Relaxed structures from a DFT study of gaseous GeH3(CF3); name: (trifluoromethyl)germane

They can include metastable forms and fragments. An ion may have rearranged or come apart. Learned potentials proposed many of the starting structures.

The neutral form of GeH3(CF3) (1 C, 3 F, 1 Ge and 3 H atoms, singlet), relaxed in ωB97X-D3(BJ):
8
pbc="F F F"
Ge 0.75 -0.103 -0.687
H 1.943 0.7 -0.173
H 0.226 0.449 -2.011
H 1.069 -1.593 -0.782
F -1.817 -0.609 0.317
C -0.719 0.099 0.658
F -1.109 1.385 0.795
F -0.343 -0.328 1.884

The cation of GeH3(CF3) (1 C, 3 F, 1 Ge and 3 H atoms, charge +1, doublet), relaxed in ωB97X-D3(BJ):
8
pbc="F F F"
Ge -0.69 0.789 -0.757
H -1.762 -0.236 -1.08
H -0.951 1.82 0.326
H 0.434 1.025 -1.75
F -0.237 -1.126 1.558
C 0.62 -0.711 0.683
F 1.041 -1.622 -0.134
F 1.544 0.061 1.155

The anion of GeH3(CF3) (1 C, 3 F, 1 Ge and 3 H atoms, charge -1, doublet), relaxed in ωB97X-D3(BJ):
8
pbc="F F F"
Ge 0.995 0.292 -0.454
H 2.513 0.764 -0.983
H 0.147 1.128 -1.475
H 0.996 -1.15 -1.072
F -1.898 -0.693 0.066
C -0.818 -0.172 0.754
F -1.341 0.92 1.408
F -0.594 -1.089 1.756
